Relaxed structures: I4/mmm Sr4As2O(101) on R-3c Al2O3(0001)

2 cells of Sr4As2O(101) on 4 of Al2O3(0001), with [010] along [1-210]; the film is strained by −1.9% and −3.3% in the plane and +1.2% along its normal. The learned potential PET-MAD placed the film on the substrate, for up to three pairs of terminations. DFT then relaxed up to 6 Å on each side of the interface, with the rest of the substrate held and the rest of the film rigid, and the same atoms of each slab alone.

The interface (64 Al, 20 As, 106 O and 40 Sr atoms), relaxed in r2SCAN+rVV10:
230
Lattice="4.7491 0 0 0 16.4512 0 0 0 53.76" pbc="T T F"
Al 0.001 2.742 7.163
Al 2.375 6.855 7.163
Al 0.001 10.968 7.163
Al 2.375 15.081 7.163
O 3.249 0.062 7.355
O 0.804 1.268 7.356
O 3.071 2.781 7.355
O 0.875 4.175 7.355
O 3.178 5.381 7.356
O 0.697 6.894 7.355
O 3.249 8.288 7.355
O 0.804 9.494 7.356
O 3.071 11.007 7.355
O 0.875 12.4 7.355
O 3.178 13.606 7.356
O 0.697 15.12 7.355
Al 2.375 1.37 8.238
Al 0 5.483 8.238
Al 2.375 9.595 8.238
Al 0 13.708 8.238
Al 0 0 8.502
Al 2.375 4.112 8.502
Al 0 8.225 8.502
Al 2.375 12.338 8.502
O 1.637 0.089 9.502
O 3.853 1.371 9.503
O 1.634 2.649 9.502
O 4.012 4.202 9.502
O 1.478 5.484 9.503
O 4.009 6.762 9.502
O 1.637 8.315 9.502
O 3.853 9.596 9.503
O 1.634 10.875 9.502
O 4.012 12.427 9.502
O 1.478 13.709 9.503
O 4.009 14.988 9.502
Al 0 2.741 10.377
Al 2.375 6.854 10.377
Al 0 10.967 10.377
Al 2.375 15.079 10.377
Al 2.374 1.371 10.834
Al 0 5.484 10.834
Al 2.374 9.597 10.834
Al 0 13.709 10.834
O 0.727 1.482 11.679
O 3.295 2.742 11.679
O 0.727 4.001 11.679
O 3.102 5.595 11.679
O 0.92 6.855 11.679
O 3.102 8.114 11.679
O 0.727 9.708 11.679
O 3.295 10.967 11.679
O 0.727 12.227 11.679
O 3.102 13.821 11.679
O 0.92 15.08 11.679
O 3.102 16.34 11.679
Al 0 0 12.517
Al 2.375 4.113 12.517
Al 0 8.226 12.517
Al 2.375 12.338 12.517
Al 0 2.742 13
Al 2.375 6.855 13
Al 0 10.967 13
Al 2.375 15.08 13
O 1.454 0 13.838
O 4.022 1.26 13.838
O 1.647 2.853 13.838
O 3.829 4.113 13.838
O 1.647 5.372 13.838
O 4.022 6.966 13.838
O 1.454 8.226 13.838
O 4.022 9.485 13.838
O 1.647 11.079 13.838
O 3.829 12.338 13.838
O 1.647 13.598 13.838
O 4.022 15.192 13.838
Al 2.375 1.371 14.676
Al 0 5.484 14.676
Al 2.375 9.596 14.676
Al 0 13.709 14.676
Al 0 0 15.159
Al 2.375 4.113 15.159
Al 0 8.226 15.159
Al 2.375 12.338 15.159
O 3.102 0.111 15.997
O 0.92 1.371 15.997
O 3.102 2.631 15.997
O 0.727 4.224 15.997
O 3.295 5.484 15.997
O 0.727 6.743 15.997
O 3.102 8.337 15.997
O 0.92 9.596 15.997
O 3.102 10.856 15.997
O 0.727 12.45 15.997
O 3.295 13.709 15.997
O 0.727 14.969 15.997
Al 0 2.742 16.835
Al 2.375 6.855 16.835
Al 0 10.967 16.835
Al 2.375 15.08 16.835
Al 2.375 1.371 17.317
Al 0 5.484 17.317
Al 2.375 9.596 17.317
Al 0 13.709 17.317
O 4.022 1.482 18.155
O 1.454 2.742 18.155
O 4.022 4.001 18.155
O 1.647 5.595 18.155
O 3.829 6.855 18.155
O 1.647 8.114 18.155
O 4.022 9.708 18.155
O 1.454 10.967 18.155
O 4.022 12.227 18.155
O 1.647 13.821 18.155
O 3.829 15.08 18.155
O 1.647 16.34 18.155
Al 4.748 0.002 18.992
Al 2.386 4.108 18.987
Al 4.741 8.225 18.992
Al 2.371 12.342 18.989
Al 0.022 2.748 19.466
Al 2.364 6.843 19.482
Al 4.735 10.977 19.471
Al 2.375 15.081 19.479
O 0.768 1.262 20.307
O 3.134 2.852 20.287
O 0.921 4.134 20.339
O 3.129 5.388 20.345
O 3.259 8.211 20.314
O 0.707 9.486 20.316
O 3.081 11.073 20.317
O 0.88 12.372 20.335
O 3.098 13.615 20.337
O 0.738 15.17 20.349
O 3.304 16.447 20.309
O 0.719 6.942 20.357
Al 2.421 1.364 21.208
Al 2.329 9.58 21.219
Al 0.015 5.487 21.327
Al 4.722 13.731 21.315
Al 2.421 4.151 21.572
Al 4.695 8.187 21.61
Al 2.332 12.382 21.582
Al 0.044 16.425 21.604
O 3.922 1.336 22.403
O 1.772 2.693 22.38
O 3.767 9.519 22.411
O 1.576 10.943 22.415
O 1.629 0.121 22.506
O 3.999 4.171 22.506
O 1.525 8.333 22.512
O 3.912 12.453 22.488
O 4.04 15.035 22.521
O 1.518 5.427 22.566
O 3.997 6.779 22.553
O 1.496 13.682 22.578
Al 0.136 2.701 22.872
Al 4.635 10.928 22.879
Al 2.332 6.893 23.127
Al 2.394 15.117 23.119
Sr 2.658 1.71 24.433
Sr 2.149 9.904 24.46
O 0.269 2.596 24.623
O 4.555 10.817 24.633
Sr 4.721 5.134 24.764
Sr 0.052 13.361 24.755
As 2.259 7.051 25.715
As 2.507 15.286 25.699
Sr 0.686 1.285 26.719
Sr 4.125 9.499 26.731
As 3.181 3.038 27.604
As 1.63 11.257 27.609
Sr 3.573 5.897 28.436
Sr 1.251 14.125 28.432
O 1.042 0.203 29.032
O 3.776 8.422 29.03
Sr 3.427 0.353 29.133
Sr 1.391 8.574 29.136
Sr 1.221 2.971 29.942
Sr 3.595 11.196 29.942
As 1.224 5.843 30.887
As 3.599 14.068 30.887
Sr 3.597 7.914 31.489
Sr 1.222 16.14 31.489
As 3.596 1.758 32.094
As 1.221 9.984 32.094
Sr 3.6 4.633 33.036
Sr 1.225 12.858 33.036
Sr 1.223 7.248 33.837
O 3.597 7.249 33.836
O 1.223 15.475 33.836
Sr 3.597 15.474 33.837
Sr 1.221 1.639 34.636
Sr 3.595 9.864 34.636
As 1.224 4.51 35.581
As 3.599 12.736 35.581
Sr 3.597 6.582 36.183
Sr 1.222 14.807 36.183
As 3.596 0.426 36.788
As 1.221 8.652 36.788
Sr 3.6 3.3 37.73
Sr 1.225 11.526 37.73
Sr 1.223 5.916 38.53
O 3.597 5.917 38.53
O 1.223 14.143 38.53
Sr 3.597 14.142 38.53
Sr 1.221 0.307 39.33
Sr 3.595 8.532 39.33
As 1.224 3.178 40.275
As 3.599 11.404 40.275
Sr 3.597 5.25 40.877
Sr 1.222 13.475 40.877
As 1.221 7.32 41.482
As 3.596 15.545 41.482
Sr 3.599 2.04 42.471
Sr 1.224 10.266 42.471
Sr 1.224 4.582 43.227
Sr 3.599 12.808 43.227
O 3.599 4.54 43.278
O 1.224 12.765 43.278
Sr 3.596 7.268 43.845
Sr 1.221 15.494 43.845
As 1.217 1.952 45.056
As 3.591 10.177 45.056
Sr 3.601 4.274 45.806
As 1.223 6.201 45.789
Sr 1.227 12.499 45.806
As 3.598 14.427 45.789
Sr 3.587 0.681 46.607
Sr 1.212 8.907 46.607

The strained slab of I4/mmm Sr4As2O(101) alone (20 As, 10 O and 40 Sr atoms), relaxed in r2SCAN+rVV10:
70
Lattice="4.7491 0 0 0 16.4512 0 0 0 35.84" pbc="T T F"
Sr 3.593 1.442 6.82
Sr 1.22 9.663 6.819
O 1.218 2.094 6.964
O 3.594 10.317 6.964
Sr 1.218 4.212 8.119
Sr 3.594 12.437 8.116
As 1.22 7.158 8.777
As 3.593 15.383 8.775
Sr 1.219 0.878 9.14
Sr 3.595 9.106 9.142
As 3.593 3.083 9.843
As 1.22 11.309 9.842
Sr 3.594 6.006 10.86
Sr 1.22 14.231 10.86
O 1.22 0.406 11.582
Sr 3.594 0.41 11.583
Sr 1.22 8.636 11.584
O 3.595 8.636 11.584
Sr 1.22 3.003 12.383
Sr 3.594 11.229 12.383
As 1.223 5.875 13.328
As 3.597 14.1 13.328
Sr 3.595 7.946 13.93
Sr 1.221 16.172 13.93
As 3.594 1.79 14.535
As 1.22 10.016 14.535
Sr 3.598 4.665 15.477
Sr 1.224 12.89 15.477
Sr 1.221 7.28 16.277
O 3.596 7.281 16.277
O 1.221 15.507 16.277
Sr 3.596 15.506 16.277
Sr 1.22 1.671 17.077
Sr 3.594 9.896 17.077
As 1.223 4.542 18.022
As 3.597 12.768 18.022
Sr 3.595 6.614 18.624
Sr 1.221 14.839 18.624
As 3.594 0.459 19.229
As 1.22 8.684 19.229
Sr 3.598 3.333 20.171
Sr 1.224 11.558 20.171
Sr 1.221 5.948 20.971
O 3.596 5.949 20.971
O 1.221 14.175 20.971
Sr 3.596 14.174 20.971
Sr 1.22 0.339 21.771
Sr 3.594 8.564 21.771
As 1.223 3.211 22.715
As 3.597 11.436 22.715
Sr 3.595 5.282 23.318
Sr 1.221 13.507 23.318
As 1.22 7.352 23.923
As 3.594 15.578 23.923
Sr 3.598 2.072 24.912
Sr 1.223 10.298 24.912
Sr 1.223 4.614 25.668
O 3.598 4.572 25.719
O 1.223 12.798 25.719
Sr 3.598 12.84 25.668
Sr 3.594 7.301 26.286
Sr 1.22 15.526 26.286
As 1.215 1.984 27.497
As 3.59 10.209 27.497
Sr 3.6 4.306 28.247
As 1.222 6.234 28.23
Sr 1.225 12.531 28.247
As 3.596 14.459 28.23
Sr 3.585 0.713 29.048
Sr 1.211 8.939 29.048

The interface (64 Al, 20 As, 106 O and 40 Sr atoms), relaxed in r2SCAN+rVV10:
230
Lattice="4.7491 0 0 0 16.4512 0 0 0 53.76" pbc="T T F"
Al 0.001 2.742 6.98
Al 2.375 6.855 6.98
Al 0.001 10.968 6.98
Al 2.375 15.081 6.98
O 3.249 0.062 7.173
O 0.804 1.268 7.173
O 3.071 2.781 7.172
O 0.875 4.175 7.173
O 3.178 5.381 7.173
O 0.697 6.894 7.172
O 3.249 8.288 7.173
O 0.804 9.494 7.173
O 3.071 11.007 7.172
O 0.875 12.4 7.173
O 3.178 13.606 7.173
O 0.697 15.12 7.172
Al 2.375 1.37 8.056
Al 0 5.483 8.056
Al 2.375 9.595 8.056
Al 0 13.708 8.056
Al 0 0 8.319
Al 2.375 4.112 8.319
Al 0 8.225 8.319
Al 2.375 12.338 8.319
O 1.637 0.089 9.32
O 3.853 1.371 9.321
O 1.634 2.649 9.319
O 4.012 4.202 9.32
O 1.478 5.484 9.321
O 4.009 6.762 9.319
O 1.637 8.315 9.32
O 3.853 9.596 9.321
O 1.634 10.875 9.319
O 4.012 12.427 9.32
O 1.478 13.709 9.321
O 4.009 14.988 9.319
Al 0 2.741 10.194
Al 2.375 6.854 10.194
Al 0 10.967 10.194
Al 2.375 15.079 10.194
Al 2.374 1.371 10.651
Al 0 5.484 10.651
Al 2.374 9.597 10.651
Al 0 13.709 10.651
O 0.727 1.482 11.497
O 3.295 2.742 11.497
O 0.727 4.001 11.497
O 3.102 5.595 11.497
O 0.92 6.855 11.497
O 3.102 8.114 11.497
O 0.727 9.708 11.497
O 3.295 10.967 11.497
O 0.727 12.227 11.497
O 3.102 13.821 11.497
O 0.92 15.08 11.497
O 3.102 16.34 11.497
Al 0 0 12.335
Al 2.375 4.113 12.335
Al 0 8.226 12.335
Al 2.375 12.338 12.335
Al 0 2.742 12.818
Al 2.375 6.855 12.818
Al 0 10.967 12.818
Al 2.375 15.08 12.818
O 1.454 0 13.656
O 4.022 1.26 13.656
O 1.647 2.853 13.656
O 3.829 4.113 13.656
O 1.647 5.372 13.656
O 4.022 6.966 13.656
O 1.454 8.226 13.656
O 4.022 9.485 13.656
O 1.647 11.079 13.656
O 3.829 12.338 13.656
O 1.647 13.598 13.656
O 4.022 15.192 13.656
Al 2.375 1.371 14.494
Al 0 5.484 14.494
Al 2.375 9.596 14.494
Al 0 13.709 14.494
Al 0 0 14.976
Al 2.375 4.113 14.976
Al 0 8.226 14.976
Al 2.375 12.338 14.976
O 3.102 0.111 15.814
O 0.92 1.371 15.814
O 3.102 2.631 15.814
O 0.727 4.224 15.814
O 3.295 5.484 15.814
O 0.727 6.743 15.814
O 3.102 8.337 15.814
O 0.92 9.596 15.814
O 3.102 10.856 15.814
O 0.727 12.45 15.814
O 3.295 13.709 15.814
O 0.727 14.969 15.814
Al 0 2.742 16.652
Al 2.375 6.855 16.652
Al 0 10.967 16.652
Al 2.375 15.08 16.652
Al 2.375 1.371 17.135
Al 0 5.484 17.135
Al 2.375 9.596 17.135
Al 0 13.709 17.135
O 4.022 1.482 17.973
O 1.454 2.742 17.973
O 4.022 4.001 17.973
O 1.647 5.595 17.973
O 3.829 6.855 17.973
O 1.647 8.114 17.973
O 4.022 9.708 17.973
O 1.454 10.967 17.973
O 4.022 12.227 17.973
O 1.647 13.821 17.973
O 3.829 15.08 17.973
O 1.647 16.34 17.973
Al 2.381 4.16 18.823
Al 0.007 8.238 18.828
Al 2.378 12.321 18.83
Al 4.727 16.41 18.828
Al 0.005 2.744 19.161
Al 2.391 6.893 19.307
Al 0.004 10.963 19.314
Al 2.358 15.05 19.318
O 3.266 0.008 20.135
O 3.107 5.357 20.116
O 0.747 6.944 20.118
O 3.31 8.247 20.135
O 0.764 9.489 20.147
O 3.104 11.065 20.149
O 0.704 1.405 20.236
O 3.217 2.813 20.229
O 0.882 4.056 20.186
O 0.902 12.345 20.151
O 3.111 13.596 20.158
O 0.697 15.208 20.154
Al 0.015 5.557 21.122
Al 2.407 9.594 21.121
Al 4.724 13.664 21.145
Al 2.367 1.313 21.168
Al 0.048 8.245 21.442
Al 2.363 12.329 21.447
Al 2.401 4.174 21.466
Al 4.67 16.361 21.492
Al 4.73 2.697 21.71
O 4.065 6.804 22.235
O 1.53 0.102 22.276
O 3.847 1.311 22.303
O 1.638 2.734 22.285
O 4.007 4.194 22.27
O 1.532 5.48 22.289
O 1.645 8.303 22.301
O 3.92 9.568 22.319
O 1.683 10.9 22.322
O 3.958 12.38 22.344
O 1.456 13.665 22.298
O 3.925 14.983 22.345
Al 2.461 6.858 22.914
Al 0.058 10.948 22.946
Al 2.24 15.099 22.943
Sr 2.504 9.58 24.438
Sr 1.959 1.617 24.512
Sr 0.271 4.983 24.469
Sr 4.396 13.623 24.506
As 2.732 6.756 25.284
As 1.977 15.213 25.333
As 0.14 10.888 25.597
As 4.24 2.541 26.251
Sr 0.806 7.832 27.39
Sr 3.902 16.212 27.49
Sr 1.422 13.33 27.627
Sr 3.404 5.108 27.736
O 1.01 5.474 28.06
O 3.792 13.473 28.077
Sr 1.185 2.791 28.845
Sr 3.735 11.073 28.944
As 3.478 8.137 29.735
As 1.35 16.292 29.762
Sr 1.246 5.979 30.321
Sr 3.62 14.204 30.321
As 3.619 3.909 30.926
As 1.245 12.134 30.926
Sr 3.623 1.034 31.868
Sr 1.249 9.26 31.868
O 1.246 6.644 32.668
Sr 3.621 6.644 32.668
Sr 1.246 14.87 32.668
O 3.621 14.869 32.668
Sr 1.244 4.028 33.468
Sr 3.619 12.254 33.468
As 1.248 1.157 34.412
As 3.622 9.382 34.412
Sr 1.246 7.311 35.015
Sr 3.62 15.536 35.015
As 3.619 5.241 35.62
As 1.245 13.466 35.62
Sr 3.623 2.367 36.562
Sr 1.249 10.592 36.562
O 1.246 7.976 37.362
Sr 3.621 7.976 37.362
Sr 1.246 16.202 37.362
O 3.621 16.201 37.362
Sr 1.244 5.36 38.162
Sr 3.619 13.586 38.162
As 1.248 2.489 39.106
As 3.622 10.714 39.106
Sr 3.62 0.417 39.709
Sr 1.246 8.643 39.709
As 3.619 6.573 40.314
As 1.245 14.798 40.314
Sr 3.623 3.699 41.256
Sr 1.249 11.924 41.256
Sr 1.247 1.104 42.044
O 3.622 1.143 42.034
Sr 3.622 9.33 42.044
O 1.248 9.369 42.034
Sr 1.247 6.692 42.784
Sr 3.621 14.918 42.784
As 1.248 3.783 43.811
As 3.622 12.009 43.811
Sr 3.618 1.578 44.481
Sr 1.243 9.804 44.481
As 3.617 7.844 44.829
As 1.243 16.07 44.829
Sr 3.624 4.888 45.564
Sr 1.249 13.114 45.564
O 3.619 2.751 46.648
O 1.245 10.977 46.648
Sr 1.244 2.096 46.836
Sr 3.619 10.322 46.836

The strained slab of I4/mmm Sr4As2O(101) alone (20 As, 10 O and 40 Sr atoms), relaxed in r2SCAN+rVV10:
70
Lattice="4.7491 0 0 0 16.4512 0 0 0 35.84" pbc="T T F"
Sr 1.216 1.427 6.825
Sr 3.589 9.653 6.825
Sr 1.218 5.022 7.618
As 3.592 6.945 7.606
Sr 3.592 13.247 7.62
As 1.217 15.17 7.607
As 3.591 2.702 8.35
As 1.215 10.928 8.35
Sr 1.216 8.009 9.577
Sr 3.591 16.236 9.576
O 1.217 5.31 10.115
O 3.592 13.534 10.115
Sr 3.592 5.326 10.175
Sr 1.217 13.553 10.176
Sr 1.218 2.775 10.938
Sr 3.592 11.001 10.937
As 3.592 8.091 11.978
As 1.217 16.317 11.978
Sr 1.217 5.968 12.515
Sr 3.591 14.194 12.515
As 3.59 3.898 13.121
As 1.216 12.124 13.121
Sr 3.594 1.024 14.063
Sr 1.22 9.249 14.063
O 1.217 6.633 14.862
Sr 3.591 6.634 14.863
Sr 1.217 14.859 14.863
O 3.592 14.858 14.862
Sr 1.215 4.018 15.663
Sr 3.59 12.243 15.663
As 1.219 1.146 16.607
As 3.593 9.372 16.607
Sr 1.217 7.3 17.209
Sr 3.591 15.526 17.209
As 3.59 5.23 17.814
As 1.216 13.456 17.814
Sr 3.594 2.356 18.757
Sr 1.22 10.582 18.757
O 1.217 7.965 19.556
Sr 3.591 7.966 19.557
Sr 1.217 16.192 19.557
O 3.592 16.191 19.556
Sr 1.215 5.35 20.357
Sr 3.59 13.575 20.357
As 1.219 2.478 21.301
As 3.593 10.704 21.301
Sr 3.591 0.407 21.903
Sr 1.217 8.632 21.903
As 3.59 6.562 22.509
As 1.216 14.788 22.509
Sr 3.594 3.688 23.451
Sr 1.22 11.914 23.451
Sr 1.218 1.094 24.239
O 3.593 1.133 24.228
Sr 3.593 9.319 24.239
O 1.218 9.358 24.228
Sr 1.218 6.681 24.979
Sr 3.592 14.907 24.979
As 1.218 3.773 26.006
As 3.593 11.998 26.006
Sr 3.589 1.568 26.676
Sr 1.214 9.793 26.676
As 3.588 7.833 27.024
As 1.214 16.059 27.024
Sr 3.595 4.878 27.759
Sr 1.22 13.103 27.759
O 3.59 2.741 28.843
O 1.216 10.966 28.843
Sr 1.215 2.086 29.031
Sr 3.59 10.311 29.031
